Relaxed structures: ZrSeS on Mo0.75W0.25Te2

In the stack, the two sheets are strained by up to about 3% to share a cell.

The stack (Mo12S13Se13Te32W4Zr13), relaxed in r2SCAN+rVV10:
87
Lattice="13.8248 0 0 -6.9124 11.9726 0 0 0 24.158" pbc="T T F"
Te -0.001 1.994 6.964
Te 3.46 1.993 6.967
Te 6.909 1.994 6.969
Te 10.37 1.996 6.965
Te -1.727 4.991 6.965
Te 1.73 4.992 6.968
Te 5.184 4.988 6.967
Te 8.641 4.992 6.969
Te -3.458 7.98 6.97
Te 0.003 7.981 6.97
Te 3.452 7.98 6.969
Te 6.914 7.979 6.968
Te -5.184 10.972 6.964
Te -1.728 10.976 6.97
Te 1.726 10.975 6.966
Te 5.182 10.977 6.965
Mo 6.913 0 8.799
Mo 10.363 0.002 8.793
Mo -1.726 2.998 8.791
W 1.731 2.992 8.795
Mo 5.184 2.996 8.799
W 8.64 2.995 8.798
Mo -3.452 5.984 8.799
Mo 0.001 5.986 8.798
Mo 3.461 5.985 8.799
Mo 6.909 5.984 8.799
W -1.729 8.978 8.802
Mo 1.727 8.985 8.8
W 5.182 8.979 8.796
Mo 8.639 8.979 8.797
Mo -6.91 11.969 8.79
Mo -3.46 11.968 8.797
Te 0 1.991 10.614
Te 3.458 1.988 10.627
Te 6.911 1.996 10.631
Te 10.375 1.998 10.619
Te -1.721 4.988 10.628
Te 1.732 4.989 10.628
Te 5.184 4.988 10.634
Te 8.643 4.993 10.63
Te -3.459 7.978 10.633
Te 0.004 7.981 10.635
Te 3.451 7.983 10.63
Te 6.911 7.98 10.628
Te -5.189 10.97 10.624
Te -1.731 10.976 10.633
Te 1.726 10.981 10.631
Te 5.18 10.981 10.616
S 6.161 0.474 14.193
S 9.878 1.392 14.204
S -0.226 2.322 14.208
S 3.498 3.245 14.198
S 7.223 4.159 14.194
S -2.886 5.081 14.198
S 0.838 6.007 14.194
S 4.564 6.922 14.195
S 8.289 7.848 14.195
S -1.816 8.765 14.19
S 1.905 9.683 14.195
S 5.634 10.605 14.206
S -4.469 11.535 14.201
Zr 0.31 0.17 15.541
Zr 4.033 1.09 15.536
Zr 7.754 2.013 15.538
Zr 11.476 2.933 15.541
Zr 1.373 3.855 15.539
Zr 5.096 4.774 15.536
Zr 8.818 5.698 15.535
Zr -1.283 6.617 15.535
Zr 2.437 7.539 15.536
Zr 6.158 8.458 15.538
Zr -3.943 9.379 15.536
Zr -0.224 10.3 15.534
Zr 3.498 11.221 15.539
Se 12.007 0.784 17.115
Se 1.907 1.705 17.114
Se 5.627 2.626 17.113
Se 9.348 3.547 17.114
Se -0.754 4.47 17.113
Se 2.968 5.39 17.113
Se 6.691 6.31 17.114
Se -3.411 7.232 17.112
Se 0.309 8.152 17.114
Se 4.031 9.071 17.114
Se 7.755 9.993 17.113
Se -2.346 10.914 17.113
Se 1.373 11.833 17.113
